Relaxed crystal structures

TiTa3N4 (P-6m2), relaxed in PBEsol:
{"group": "P-6m2", "cell": {"a": 5.82, "c": 2.827}, "sites": [["Ti", "1a", 0, 0, 0], ["Ta", "3j", 0.4986, 0.5014, 0], ["N", "1f", "2/3", "1/3", 0.5], ["N", "3k", 0.1657, 0.8343, 0.5]]}

HfZr3N4 (P3m1), relaxed in r2SCAN:
{"group": "P3m1", "cell": {"a": 3.204, "c": 10.947}, "sites": [["Hf", "1b", "1/3", "2/3", 0.12], ["Zr", "1b", "1/3", "2/3", 0.385], ["Zr", "1c", "2/3", "1/3", 0.6194], ["Zr", "1c", "2/3", "1/3", 0.8854], ["N", "1a", 0, 0, 0.0085], ["N", "1a", 0, 0, 0.5022], ["N", "1c", "2/3", "1/3", 0.2466], ["N", "1b", "1/3", "2/3", 0.7525]]}

Lu3HfN4 (Pm-3m), relaxed in PBEsol:
{"group": "Pm-3m", "cell": {"a": 4.634}, "sites": [["Hf", "1a", 0, 0, 0], ["Lu", "3c", 0, 0.5, 0.5], ["N", "1b", 0.5, 0.5, 0.5], ["N", "3d", 0.5, 0, 0]]}

ScTi3N4 (Pm-3m), relaxed in PBEsol:
{"group": "Pm-3m", "cell": {"a": 4.263}, "sites": [["Sc", "1a", 0, 0, 0], ["Ti", "3c", 0, 0.5, 0.5], ["N", "1b", 0.5, 0.5, 0.5], ["N", "3d", 0.5, 0, 0]]}

Sc3NbN4 (Pm-3m), relaxed in PBEsol:
{"group": "Pm-3m", "cell": {"a": 4.42}, "sites": [["Nb", "1a", 0, 0, 0], ["Sc", "3c", 0, 0.5, 0.5], ["N", "1b", 0.5, 0.5, 0.5], ["N", "3d", 0.5, 0, 0]]}

Sc3HfN4 (Cmmm), relaxed in PBEsol:
{"group": "Cmmm", "cell": {"a": 8.932, "b": 6.326, "c": 3.163}, "sites": [["Hf", "2a", 0, 0, 0], ["Sc", "2b", 0.5, 0, 0], ["Sc", "4f", 0.25, 0.25, 0.5], ["N", "4g", 0.2478, 0, 0], ["N", "4j", 0, 0.2466, 0.5]]}
